Relaxed point defects in LuTaO4 (P2/c)

Each is one defect in a periodic cell, named by the atoms that it adds and removes. Nearby atoms may have rearranged, and its site needn't be the most stable one. Unless it was free, the lattice is the bulk crystal's, which may come from another functional.

One O vacancy (Lu16O63Ta16, charge +2), loosely relaxed in r2SCAN:
95
Lattice="0 10.8529 0 -10.1082 5.4265 0.0358 -1.0641 5.4265 10.4102" pbc="T T T"
O -1.199 2.993 0.046
O -1.398 8.461 0.038
O -6.371 13.89 0.079
O -8.876 5.02 0.544
O -3.779 4.984 0.53
O -8.983 10.331 0.453
O -3.855 10.434 0.502
Ta -2.589 3.752 1.302
Lu -0.146 6.666 1.278
Ta -2.707 9.198 1.311
Lu -5.163 12.139 1.311
Ta -7.704 14.63 1.349
Lu -0.216 1.14 1.385
Lu -5.154 6.62 1.42
Ta -7.774 9.295 1.405
O -1.425 4.969 2.113
O -6.455 10.406 2.095
O -1.491 10.381 2.137
O -6.53 4.974 2.187
O -9.091 8.39 2.488
O -1.605 2.343 2.641
O -1.617 7.757 2.622
O -3.99 8.45 2.586
O -9.036 13.881 2.599
O -3.948 13.909 2.57
O -6.659 7.838 2.687
O -6.657 13.194 2.661
O -9.061 11.194 3.048
O -4.09 5.829 3.149
O -4.116 11.282 3.105
O -9.158 16.685 3.162
Ta -7.966 7.051 3.935
Ta -2.899 7.052 3.927
Lu -10.498 9.578 3.943
Lu -5.442 9.585 3.926
Ta -7.977 12.474 3.925
Ta -2.933 12.483 3.912
Lu -10.502 14.987 3.959
Lu -5.426 15.002 3.951
O -1.719 5.836 4.723
O -1.731 11.285 4.699
O -6.782 5.88 4.756
O -6.804 11.272 4.772
O -9.274 7.846 5.183
O -4.238 7.821 5.181
O -1.863 8.459 5.242
O -9.297 13.213 5.191
O -4.237 13.257 5.177
O -6.935 13.92 5.247
O -1.852 13.909 5.241
O -6.91 8.531 5.322
O -4.369 5.018 5.732
O -9.441 10.448 5.733
O -4.39 10.443 5.701
O -9.445 15.85 5.736
Lu -5.71 6.732 6.524
Lu -0.672 6.711 6.503
Ta -3.204 9.227 6.488
Ta -8.255 9.261 6.546
Lu -5.659 12.16 6.459
Lu -0.671 12.157 6.475
Ta -8.24 14.673 6.53
Ta -3.151 14.678 6.512
O -1.994 5.029 7.346
O -2.018 10.464 7.254
O -7.069 15.902 7.333
O -7.317 10.654 7.537
O -2.105 7.848 7.842
O -4.482 8.511 7.79
O -2.141 13.229 7.844
O -7.023 13.297 7.835
O -9.467 13.864 7.844
O -4.462 13.964 7.798
O -9.556 19.373 7.795
O -7.164 7.888 7.892
O -4.686 11.316 8.294
O -4.637 16.749 8.316
O -9.698 16.758 8.304
O -9.807 11.352 8.426
Ta -8.229 12.232 8.871
Lu -0.962 9.671 8.977
Ta -3.393 7.069 9.11
Ta -3.501 12.521 9.11
Lu -0.947 14.996 9.135
Lu -5.922 15.105 9.061
Ta -8.491 17.933 9.129
Lu -5.931 9.579 9.172
O -2.3 11.293 9.884
O -7.357 16.673 9.947
O -2.278 16.672 9.943
O -7.217 11.223 10.049
O -4.703 7.812 10.378
O -4.893 13.263 10.37
O -8.276 13.597 10.37
O -9.821 18.647 10.404

One O vacancy (Lu16O63Ta16, charge +1, atomic moments summing to 0.7 μB), loosely relaxed in r2SCAN:
95
Lattice="0 10.8529 0 -10.1082 5.4265 0.0358 -1.0641 5.4265 10.4102" pbc="T T T"
O -1.194 2.992 0.049
O -1.386 8.46 0.04
O -6.364 13.872 0.084
O -3.767 4.974 0.535
O -9.002 10.348 0.47
O -3.854 10.431 0.507
O -8.898 15.844 0.563
Ta -2.586 3.74 1.309
Lu -0.142 6.665 1.276
Ta -2.705 9.193 1.312
Lu -5.165 12.128 1.31
Ta -7.703 14.624 1.342
Lu -0.207 1.133 1.378
Lu -5.177 6.605 1.381
Ta -7.775 9.285 1.383
O -1.421 4.958 2.117
O -6.44 10.392 2.08
O -1.483 10.371 2.142
O -6.531 4.964 2.187
O -9.096 8.374 2.476
O -1.61 2.325 2.638
O -1.62 7.742 2.619
O -3.985 8.459 2.596
O -9.035 13.867 2.585
O -3.948 13.911 2.584
O -6.658 7.835 2.68
O -6.658 13.189 2.668
O -4.098 5.834 3.14
O -9.062 11.189 3.057
O -4.116 11.282 3.109
O -9.155 16.676 3.162
Ta -7.964 7.048 3.924
Ta -2.901 7.047 3.93
Lu -10.488 9.578 3.947
Lu -5.443 9.585 3.922
Ta -7.982 12.474 3.929
Ta -2.935 12.479 3.921
Lu -10.486 14.982 3.974
Lu -5.429 15.001 3.951
O -1.714 5.839 4.727
O -6.771 5.881 4.738
O -1.729 11.283 4.705
O -6.803 11.266 4.765
O -9.323 13.249 5.146
O -9.274 7.848 5.17
O -4.241 7.818 5.185
O -1.874 8.473 5.233
O -4.238 13.245 5.192
O -1.849 13.908 5.233
O -6.904 8.522 5.313
O -6.928 13.891 5.269
O -4.372 5.011 5.725
O -4.4 10.449 5.707
O -9.433 10.454 5.734
O -9.427 15.848 5.748
Lu -5.714 6.733 6.518
Ta -3.209 9.232 6.486
Ta -8.243 9.258 6.542
Lu -5.704 12.181 6.485
Ta -3.144 14.679 6.509
Lu -10.764 17.572 6.509
Lu -10.741 12.14 6.562
Ta -8.233 14.642 6.561
O -2.001 5.032 7.339
O -2.015 10.463 7.259
O -7.084 15.94 7.317
O -7.31 10.659 7.507
O -2.111 7.849 7.84
O -4.482 8.523 7.793
O -2.122 13.223 7.839
O -9.509 13.888 7.832
O -4.423 13.989 7.821
O -9.549 19.372 7.793
O -7.152 7.895 7.895
O -6.945 13.416 7.934
O -4.682 11.329 8.293
O -9.704 16.762 8.314
O -4.636 16.763 8.301
O -9.9 11.353 8.477
Ta -8.267 12.221 8.792
Lu -0.958 9.67 8.987
Lu -5.93 15.115 9.045
Ta -3.394 7.07 9.107
Ta -3.494 12.53 9.11
Lu -0.949 14.996 9.129
Ta -8.484 17.936 9.122
Lu -5.94 9.595 9.179
O -2.302 11.294 9.886
O -7.356 16.674 9.946
O -2.298 16.666 9.95
O -7.191 11.205 10.015
O -4.699 7.804 10.387
O -4.875 13.254 10.386
O -8.324 13.614 10.35
O -9.814 18.641 10.398

One Lu vacancy (Lu15O64Ta16, charge -3), loosely relaxed in r2SCAN:
95
Lattice="0 10.8529 0 -10.1082 5.4265 0.0358 -1.0641 5.4265 10.4102" pbc="T T T"
O -3.721 2.296 0.027
O -1.323 8.509 0.038
O -8.755 13.196 0.04
O -6.393 13.915 0.036
O -6.329 8.457 0.074
O -8.712 4.998 0.356
O -3.849 4.954 0.525
O -3.91 10.382 0.514
O -8.913 10.429 0.589
Ta -2.629 3.722 1.292
Lu -5.176 6.676 1.298
Lu -0.132 6.7 1.3
Ta -7.744 9.148 1.341
Ta -2.649 9.245 1.316
Lu -5.197 12.103 1.334
Ta -7.726 14.674 1.317
O -1.46 5.001 2.044
O -6.465 4.955 2.121
O -6.526 10.381 2.109
O -1.659 10.422 2.276
O -6.653 7.721 2.606
O -1.62 7.768 2.592
O -3.98 8.49 2.6
O -6.686 13.181 2.641
O -9.051 13.934 2.595
O -4.044 13.883 2.562
O -1.651 2.506 2.695
O -8.887 8.635 2.819
O -4.102 5.86 3.115
O -4.162 11.306 3.141
O -9.219 11.338 3.15
O -9.073 16.615 3.173
Lu -0.441 4.158 3.851
Ta -8.015 7.036 3.9
Ta -2.924 7.086 3.892
Lu -5.47 9.583 3.905
Lu -0.399 9.669 3.856
Ta -7.986 12.496 3.921
Ta -2.907 12.5 3.888
Lu -5.444 15.027 3.917
O -6.743 5.884 4.735
O -1.732 5.874 4.689
O -6.804 11.288 4.739
O -1.745 11.319 4.769
O -4.238 7.782 5.195
O -1.878 8.508 5.193
O -9.284 13.214 5.222
O -4.225 13.207 5.205
O -6.924 13.921 5.234
O -1.865 13.917 5.25
O -9.266 7.712 5.291
O -6.911 8.501 5.262
O -9.445 10.376 5.706
O -4.392 10.4 5.714
O -4.369 15.834 5.714
O -9.469 15.823 5.76
Lu -5.719 6.698 6.522
Ta -8.248 9.195 6.526
Ta -3.191 9.194 6.517
Lu -10.767 12.109 6.509
Lu -5.719 12.099 6.522
Lu -0.669 12.109 6.533
Ta -8.255 14.629 6.525
Ta -3.183 14.629 6.52
O -1.969 4.969 7.285
O -7.046 10.399 7.33
O -1.993 10.375 7.338
O -7.069 15.834 7.331
O -2.173 7.71 7.751
O -7.202 7.781 7.848
O -4.527 8.501 7.783
O -7.215 13.206 7.839
O -2.155 13.211 7.82
O -9.573 13.917 7.794
O -4.513 13.922 7.813
O -9.56 19.361 7.851
O -9.692 11.319 8.274
O -4.633 11.288 8.307
O -4.696 16.737 8.311
O -9.706 16.727 8.355
Ta -3.423 7.035 9.144
Lu -5.97 9.583 9.141
Ta -3.453 12.496 9.124
Lu -5.995 15.025 9.129
Ta -8.533 12.5 9.158
Lu -10.996 15.011 9.193
Ta -8.515 17.94 9.151
Lu -11.039 20.523 9.19
O -7.276 11.306 9.903
O -2.217 11.338 9.894
O -2.363 16.617 9.873
O -7.338 16.712 9.929
O -2.55 8.635 10.225
O -9.789 13.359 10.348
O -4.753 13.181 10.403

One Lu vacancy (Lu15O64Ta16, charge -2, atomic moments summing to 0.9 μB), relaxed in r2SCAN:
95
Lattice="0 10.8529 0 -10.1082 5.4265 0.0358 -1.0641 5.4265 10.4102" pbc="T T T"
O -3.719 2.307 0.023
O -1.324 8.508 0.038
O -8.755 13.202 0.034
O -6.39 13.911 0.039
O -6.334 8.458 0.077
O -8.717 5.003 0.358
O -3.852 4.962 0.518
O -3.906 10.388 0.512
O -8.912 10.434 0.586
Ta -2.629 3.739 1.28
Lu -5.179 6.68 1.302
Ta -7.746 9.152 1.336
Ta -2.648 9.245 1.316
Lu -10.237 12.131 1.335
Lu -5.198 12.1 1.327
Ta -7.723 14.673 1.315
O -1.461 5.004 2.049
O -6.464 4.959 2.122
O -6.529 10.381 2.11
O -1.652 10.431 2.273
O -6.662 7.73 2.614
O -1.619 7.776 2.596
O -3.98 8.49 2.596
O -6.674 13.187 2.643
O -9.046 13.929 2.592
O -4.026 13.891 2.563
O -1.664 2.502 2.692
O -8.908 8.614 2.803
O -4.102 5.858 3.113
O -9.213 11.333 3.147
O -4.162 11.304 3.141
O -9.07 16.599 3.18
Lu -0.441 4.169 3.859
Ta -8.025 7.041 3.902
Ta -2.928 7.086 3.894
Lu -5.472 9.581 3.908
Lu -0.398 9.649 3.86
Ta -7.983 12.497 3.919
Ta -2.911 12.486 3.904
Lu -5.444 15.028 3.918
O -6.744 5.887 4.73
O -1.735 5.873 4.691
O -6.8 11.288 4.737
O -1.744 11.307 4.774
O -4.241 7.783 5.194
O -1.877 8.505 5.197
O -9.284 13.213 5.218
O -4.227 13.207 5.203
O -6.925 13.924 5.234
O -1.865 13.914 5.246
O -9.272 7.716 5.285
O -6.916 8.492 5.258
O -9.444 10.379 5.705
O -4.389 10.404 5.713
O -4.371 15.835 5.716
O -9.467 15.823 5.758
Lu -5.72 6.687 6.521
Ta -8.248 9.197 6.525
Ta -3.185 9.196 6.516
Lu -10.766 12.107 6.508
Lu -5.722 12.102 6.525
Ta -8.256 14.629 6.526
Ta -3.179 14.629 6.521
Lu -10.772 17.534 6.575
O -1.972 4.971 7.291
O -7.047 10.402 7.327
O -1.993 10.379 7.337
O -7.065 15.834 7.329
O -2.174 7.715 7.756
O -7.197 7.783 7.849
O -4.524 8.496 7.785
O -7.215 13.21 7.846
O -2.153 13.212 7.821
O -9.576 13.912 7.793
O -4.51 13.928 7.815
O -9.558 19.357 7.845
O -9.693 11.309 8.273
O -4.635 11.289 8.308
O -4.689 16.743 8.318
O -9.701 16.724 8.354
Ta -3.418 7.051 9.148
Lu -5.98 9.586 9.133
Ta -3.452 12.498 9.125
Lu -6.003 15.02 9.132
Ta -8.51 17.938 9.15
Ta -8.538 12.496 9.154
Lu -10.991 15.019 9.188
Lu -11.03 20.504 9.184
O -7.282 11.304 9.908
O -2.223 11.334 9.899
O -2.366 16.606 9.868
O -7.336 16.708 9.93
O -2.536 8.626 10.234
O -9.79 13.36 10.347
O -4.756 13.185 10.404

One Ta vacancy (Lu16O64Ta15, charge -5), loosely relaxed in r2SCAN:
95
Lattice="0 10.8529 0 -10.1082 5.4265 0.0358 -1.0641 5.4265 10.4102" pbc="T T T"
O -3.721 2.368 0.056
O -3.64 7.742 0.143
O -8.697 11.025 0.131
O -6.463 13.858 0.1
O -8.892 5.133 0.546
O -3.93 4.987 0.55
O -3.889 10.408 0.564
Ta -2.678 3.814 1.287
Lu -5.328 6.808 1.263
Ta -2.64 9.24 1.333
Lu -10.16 12.145 1.334
Lu -5.267 12.144 1.32
Ta -7.712 14.745 1.327
Lu -10.097 6.806 1.393
O -1.43 4.982 2.057
O -6.536 5.135 2.111
O -1.387 10.413 2.069
O -1.678 2.314 2.476
O -6.729 11.026 2.524
O -1.597 7.793 2.563
O -8.961 13.858 2.555
O -6.536 13.494 2.657
O -3.912 14.049 2.721
O -6.505 7.859 2.828
O -9.142 8.325 2.778
O -3.895 8.655 2.752
O -4.139 5.975 3.082
O -9.266 11.328 3.145
O -4.125 11.355 3.091
O -9.052 16.62 3.11
Ta -7.732 12.303 3.731
Lu -5.633 9.675 3.831
Ta -2.933 7.114 3.923
Ta -7.966 7.157 3.877
Lu -10.455 9.62 3.895
Ta -2.914 12.517 3.884
Lu -10.437 14.957 3.868
Lu -5.51 15.137 3.886
O -1.689 11.303 4.629
O -1.727 5.9 4.69
O -6.82 16.688 4.76
O -6.888 11.204 4.993
O -1.879 8.562 5.139
O -1.868 13.947 5.141
O -9.192 13.076 5.169
O -6.851 13.826 5.153
O -6.906 8.452 5.317
O -4.158 13.055 5.322
O -9.206 7.638 5.365
O -4.164 7.614 5.362
O -4.411 10.303 5.69
O -9.455 15.697 5.655
O -4.404 15.736 5.724
O -9.475 10.248 5.777
Ta -8.229 14.492 6.417
Ta -3.191 9.143 6.515
Lu -10.664 12.049 6.514
Lu -0.661 12.025 6.451
Ta -3.191 14.559 6.515
Lu -5.824 6.624 6.551
Ta -8.262 9.066 6.649
Lu -5.719 12.027 6.579
O -1.977 4.881 7.306
O -1.973 10.302 7.342
O -7.014 15.673 7.288
O -7.035 10.27 7.41
O -2.221 7.611 7.666
O -7.289 13.06 7.697
O -2.228 13.053 7.705
O -9.586 13.877 7.749
O -7.3 7.649 7.896
O -4.502 8.564 7.894
O -4.515 13.948 7.891
O -9.64 19.251 7.912
O -9.604 16.629 8.072
O -9.668 11.259 8.306
O -4.656 16.753 8.342
O -4.696 11.304 8.404
Ta -3.45 7.114 9.107
Ta -3.47 12.517 9.145
Lu -6.054 9.535 9.198
Ta -8.524 12.583 9.19
Lu -6.038 15.048 9.172
Lu -10.857 15.102 9.234
Lu -10.981 20.564 9.182
Ta -8.758 17.728 9.334
O -2.243 5.974 9.948
O -2.257 11.355 9.938
O -7.224 16.755 9.92
O -7.441 11.192 9.959
O -9.985 13.284 10.238
O -2.485 8.654 10.28
O -7.347 13.749 10.286
O -2.469 14.046 10.31
O -9.952 18.92 10.408

One Ta vacancy (Lu16O64Ta15, charge -4, atomic moments summing to 0.8 μB), loosely relaxed in r2SCAN:
95
Lattice="0 10.8529 0 -10.1082 5.4265 0.0358 -1.0641 5.4265 10.4102" pbc="T T T"
O -3.727 2.366 0.044
O -3.633 7.756 0.113
O -6.42 13.881 0.082
O -8.822 10.788 0.251
O -3.914 5.001 0.538
O -8.924 5.058 0.519
O -3.888 10.403 0.555
Ta -2.701 3.808 1.307
Lu -5.324 6.813 1.266
Ta -2.64 9.248 1.349
Lu -5.256 12.143 1.346
Lu -10.231 12.169 1.337
Ta -7.706 14.727 1.312
Lu -10.117 6.78 1.39
O -1.475 5.003 2.066
O -6.547 5.122 2.1
O -1.408 10.423 2.106
O -1.664 2.336 2.53
O -6.744 11.018 2.502
O -8.986 13.856 2.516
O -1.603 7.803 2.604
O -3.912 8.632 2.729
O -6.559 13.482 2.658
O -3.94 14.014 2.704
O -6.506 7.845 2.829
O -9.137 8.316 2.754
O -4.142 5.957 3.083
O -9.28 11.323 3.114
O -4.119 11.341 3.098
O -9.061 16.61 3.115
Ta -7.765 12.299 3.715
Lu -5.642 9.673 3.81
Ta -2.934 7.096 3.926
Ta -7.976 7.159 3.868
Lu -10.474 9.6 3.857
Ta -2.903 12.498 3.905
Lu -10.42 14.961 3.906
Lu -5.513 15.133 3.884
O -1.739 5.881 4.693
O -1.688 11.295 4.666
O -6.828 16.686 4.764
O -6.895 11.216 4.978
O -9.196 13.124 5.123
O -1.86 8.528 5.188
O -6.829 13.834 5.174
O -1.854 13.941 5.171
O -6.909 8.468 5.307
O -4.149 13.079 5.318
O -4.158 7.626 5.358
O -9.216 7.674 5.352
O -9.465 10.317 5.709
O -4.413 10.316 5.675
O -9.455 15.733 5.727
O -4.409 15.752 5.725
Ta -8.196 14.507 6.422
Lu -5.793 6.626 6.526
Ta -3.206 9.161 6.507
Lu -10.686 12.089 6.506
Ta -3.181 14.587 6.513
Lu -10.761 17.472 6.517
Ta -8.269 9.165 6.576
Lu -5.706 12.048 6.565
O -1.993 4.95 7.294
O -2.001 10.356 7.311
O -7.053 15.731 7.325
O -7.021 10.301 7.398
O -7.249 13.106 7.713
O -9.566 13.868 7.729
O -2.155 7.714 7.78
O -2.159 13.154 7.776
O -7.257 7.688 7.898
O -4.504 8.537 7.869
O -4.493 13.944 7.88
O -9.59 19.3 7.852
O -9.661 11.244 8.276
O -9.708 16.676 8.267
O -4.662 16.747 8.332
O -4.657 11.306 8.379
Ta -3.461 7.094 9.126
Ta -3.447 12.519 9.145
Lu -10.999 20.521 9.137
Lu -6.021 9.572 9.182
Ta -8.519 12.57 9.179
Lu -10.968 14.953 9.156
Lu -6.037 15.016 9.171
Ta -8.587 17.839 9.205
O -2.273 5.919 9.948
O -7.43 11.192 9.949
O -2.23 11.328 9.904
O -7.266 16.729 9.948
O -9.999 13.216 10.219
O -7.363 13.746 10.295
O -2.481 8.596 10.353
O -2.406 13.983 10.4
O -9.881 18.77 10.363

One interstitial O atom (Lu16O65Ta16, charge -2), loosely relaxed in r2SCAN:
97
Lattice="0 10.8529 0 -10.1082 5.4265 0.0358 -1.0641 5.4265 10.4102" pbc="T T T"
O -3.68 7.761 0.031
O -8.746 13.174 0.037
O -1.327 8.462 0.093
O -3.859 4.946 0.536
O -8.896 10.389 0.542
O -3.859 10.392 0.515
O -8.913 15.826 0.528
Lu -0.147 1.245 1.319
Ta -2.647 3.727 1.329
Lu -5.185 6.654 1.296
Ta -7.696 9.171 1.308
Ta -2.662 9.198 1.335
Lu -10.233 12.118 1.347
Lu -5.161 12.109 1.343
Ta -7.722 14.609 1.302
O -6.529 4.981 2.07
O -1.458 4.973 2.087
O -6.513 10.387 2.103
O -1.431 10.382 2.063
O -6.715 13.164 2.546
O -1.668 2.318 2.593
O -6.681 7.768 2.604
O -1.619 7.786 2.626
O -9.035 8.482 2.606
O -3.978 8.501 2.637
O -9.052 13.924 2.608
O -4.006 13.895 2.556
O -4.104 5.875 3.081
O -9.157 11.309 3.123
O -9.154 16.713 3.13
O -4.133 11.29 3.153
Ta -8.016 7.098 3.948
Ta -2.927 7.066 3.917
Lu -10.479 9.625 3.896
Lu -5.472 9.604 3.896
Lu -0.403 9.601 3.893
Ta -7.972 12.53 3.936
Lu -5.458 15.108 3.899
Ta -3.01 12.531 4.062
O -1.632 11.287 4.549
O -6.778 5.949 4.738
O -1.676 5.918 4.665
O -6.746 11.385 4.749
O -4.619 13.436 4.941
O -7.137 14.134 5.022
O -1.952 14.146 4.998
O -4.236 7.719 5.232
O -1.892 8.497 5.21
O -6.978 8.564 5.168
O -9.331 7.763 5.261
O -9.328 13.161 5.258
O -4.434 10.273 5.714
O -9.431 10.399 5.725
O -9.5 15.833 5.759
O -4.367 15.839 5.752
O -3.076 12.41 6.161
Lu -5.687 6.631 6.542
Lu -0.681 6.627 6.499
Ta -3.195 9.139 6.526
Ta -8.228 9.22 6.544
Lu -5.482 12.078 6.526
Lu -0.853 12.055 6.482
Ta -3.203 14.508 6.466
Ta -8.281 14.639 6.502
O -2.004 4.919 7.26
O -6.995 10.383 7.324
O -7.047 15.796 7.326
O -1.984 10.3 7.352
O -7.201 13.157 7.724
O -7.195 7.724 7.775
O -2.164 7.703 7.799
O -4.513 8.439 7.824
O -4.511 13.874 7.85
O -9.561 13.926 7.853
O -9.478 19.426 7.91
O -1.99 13.332 8.057
O -9.698 11.296 8.323
O -9.737 16.742 8.328
O -4.661 16.684 8.35
O -4.589 11.249 8.381
Ta -3.457 7.034 9.123
Lu -5.956 9.591 9.136
Ta -8.487 12.497 9.077
Ta -3.404 12.511 9.144
Lu -5.979 15.019 9.12
Lu -0.945 15.023 9.097
Ta -8.515 17.923 9.105
Lu -11.013 15.006 9.174
O -7.288 11.309 9.893
O -2.238 11.272 9.93
O -7.308 16.733 9.924
O -2.266 16.693 9.923
O -4.768 7.767 10.402
O -2.397 8.459 10.41
O -9.802 13.189 10.421
O -7.449 13.917 10.398
O -7.471 19.369 10.386

One interstitial O atom (Lu16O65Ta16, charge -1, atomic moments summing to 0.9 μB), relaxed in r2SCAN:
97
Lattice="0 10.8529 0 -10.1082 5.4265 0.0358 -1.0641 5.4265 10.4102" pbc="T T T"
O -3.686 7.765 0.026
O -1.334 8.473 0.06
O -3.861 4.952 0.537
O -8.903 10.394 0.519
O -3.852 10.398 0.516
O -8.906 15.828 0.521
Lu -0.132 1.242 1.303
Ta -2.648 3.745 1.318
Lu -5.182 6.666 1.306
Ta -7.707 9.188 1.307
Ta -2.657 9.197 1.328
Lu -10.236 12.111 1.337
Lu -5.166 12.104 1.336
Ta -7.718 14.615 1.307
O -6.524 4.982 2.088
O -1.457 4.967 2.1
O -6.519 10.397 2.109
O -1.43 10.382 2.076
O -1.652 2.307 2.583
O -6.676 7.775 2.612
O -1.614 7.777 2.615
O -9.033 8.486 2.606
O -3.975 8.491 2.627
O -6.691 13.181 2.579
O -9.039 13.921 2.606
O -3.99 13.892 2.569
O -4.107 5.865 3.095
O -9.158 11.304 3.117
O -4.101 11.27 3.138
O -9.148 16.711 3.121
Ta -8 7.087 3.935
Ta -2.919 7.062 3.914
Lu -10.478 9.624 3.915
Lu -5.476 9.587 3.893
Ta -7.971 12.518 3.932
Lu -10.497 15.022 3.93
Lu -5.461 15.087 3.892
Ta -2.953 12.507 3.98
O -1.613 11.312 4.595
O -6.775 5.921 4.728
O -1.683 5.91 4.688
O -6.769 11.345 4.745
O -4.561 13.342 4.942
O -1.953 14.097 5.045
O -7.061 14.061 5.094
O -4.226 7.716 5.232
O -9.325 7.779 5.236
O -6.961 8.529 5.196
O -1.894 8.514 5.198
O -9.322 13.185 5.235
O -4.462 10.272 5.718
O -9.426 10.409 5.73
O -9.462 15.844 5.749
O -4.382 15.826 5.738
O -3.278 12.448 6.155
Lu -5.7 6.646 6.537
Ta -8.232 9.214 6.539
Ta -3.204 9.153 6.516
Lu -10.77 12.082 6.541
Lu -0.744 12.078 6.492
Ta -8.261 14.635 6.513
Ta -3.194 14.571 6.496
Lu -5.59 12.056 6.553
O -2.002 4.946 7.288
O -7.014 10.384 7.337
O -2.015 10.378 7.309
O -7.046 15.806 7.334
O -7.197 7.737 7.799
O -2.149 7.751 7.807
O -4.512 8.45 7.823
O -7.205 13.167 7.761
O -9.566 13.915 7.834
O -4.504 13.907 7.853
O -9.508 19.384 7.866
O -2.009 13.293 7.985
O -9.697 11.284 8.326
O -9.721 16.726 8.319
O -4.652 16.695 8.336
O -4.626 11.263 8.385
Ta -3.456 7.048 9.118
Lu -5.964 9.584 9.142
Ta -8.498 12.49 9.101
Ta -3.423 12.511 9.133
Lu -11.037 15.015 9.144
Lu -5.976 15.022 9.129
Lu -0.937 15.009 9.1
Ta -8.51 17.917 9.116
O -2.259 5.851 9.913
O -7.3 11.302 9.913
O -2.253 11.278 9.922
O -7.31 16.725 9.932
O -4.768 7.767 10.404
O -2.403 8.476 10.408
O -9.811 13.195 10.419
O -7.455 13.918 10.412
O -9.816 18.611 10.434
O -7.469 19.355 10.404

One interstitial Lu atom (Lu17O64Ta16, charge +3), loosely relaxed in r2SCAN:
97
Lattice="0 10.8529 0 -10.1082 5.4265 0.0358 -1.0641 5.4265 10.4102" pbc="T T T"
O -6.392 13.939 0.047
O -3.733 2.359 0.068
O -3.772 7.85 0.073
O -6.428 8.499 0.069
O -3.809 5.07 0.386
O -8.866 5.057 0.506
O -8.882 10.483 0.483
O -3.853 10.474 0.519
Ta -2.65 3.867 1.228
Lu -10.193 6.702 1.327
Lu -5.229 6.706 1.308
Ta -7.715 9.281 1.315
Lu -10.21 12.147 1.291
Lu -5.216 12.143 1.339
Ta -7.712 14.678 1.316
Ta -2.669 9.291 1.353
O -1.459 5.042 2.062
O -6.559 5.056 2.125
O -6.542 10.478 2.147
O -1.509 10.49 2.202
O -1.551 2.422 2.504
O -1.59 7.786 2.521
O -9.002 8.498 2.563
O -9.034 13.941 2.585
O -3.941 14.003 2.603
O -6.614 7.853 2.66
O -3.918 8.559 2.677
O -6.65 13.294 2.669
O -4.109 5.846 3.023
O -9.157 11.307 3.07
O -4.114 11.356 3.141
O -9.166 16.74 3.118
Ta -2.882 12.63 3.736
Ta -2.846 6.985 3.801
Ta -7.938 7.082 3.879
Lu -10.476 9.618 3.88
Lu -5.476 9.599 3.882
Ta -7.996 12.511 3.887
Lu -10.499 15.03 3.926
Lu -5.505 15.058 3.878
O -1.696 5.817 4.684
O -6.82 11.29 4.721
O -6.825 16.694 4.726
O -1.777 11.446 4.823
O -9.26 7.865 5.131
O -1.834 8.38 5.118
O -1.987 14.031 5.075
O -4.176 7.502 5.219
O -9.28 13.235 5.185
O -6.881 8.458 5.265
O -4.222 13.042 5.288
O -6.931 13.912 5.295
O -9.379 10.428 5.677
O -4.458 15.771 5.688
O -9.436 15.873 5.689
O -4.394 10.051 5.767
Lu -5.796 6.615 6.539
Ta -3.195 8.667 6.501
Ta -8.203 9.23 6.499
Lu -3.193 11.559 6.491
Lu -10.697 12.041 6.499
Lu -6.034 12.204 6.521
Ta -8.294 14.656 6.54
Ta -3.193 14.706 6.499
Lu -10.455 17.632 6.524
O -2.002 10.048 7.239
O -1.921 4.909 7.313
O -7.06 10.447 7.352
O -7.115 15.854 7.36
O -2.168 13.036 7.702
O -9.562 19.34 7.747
O -2.225 7.484 7.766
O -9.617 13.884 7.775
O -7.215 7.809 7.855
O -4.559 8.371 7.88
O -7.238 13.291 7.909
O -4.406 14.021 7.914
O -4.604 11.434 8.176
O -9.668 11.269 8.314
O -9.669 16.716 8.319
O -4.688 16.661 8.314
Lu -5.994 9.602 9.113
Ta -3.544 6.979 9.201
Ta -8.556 12.509 9.164
Lu -11.015 15.035 9.157
Lu -6.018 15.04 9.155
Ta -8.495 17.938 9.154
Lu -10.987 20.487 9.165
Ta -3.505 12.623 9.255
O -7.326 11.316 9.924
O -2.262 11.364 9.859
O -7.332 16.733 9.968
O -2.267 16.708 9.979
O -2.479 8.574 10.3
O -9.882 13.282 10.381
O -2.447 14.006 10.391
O -9.843 18.722 10.369
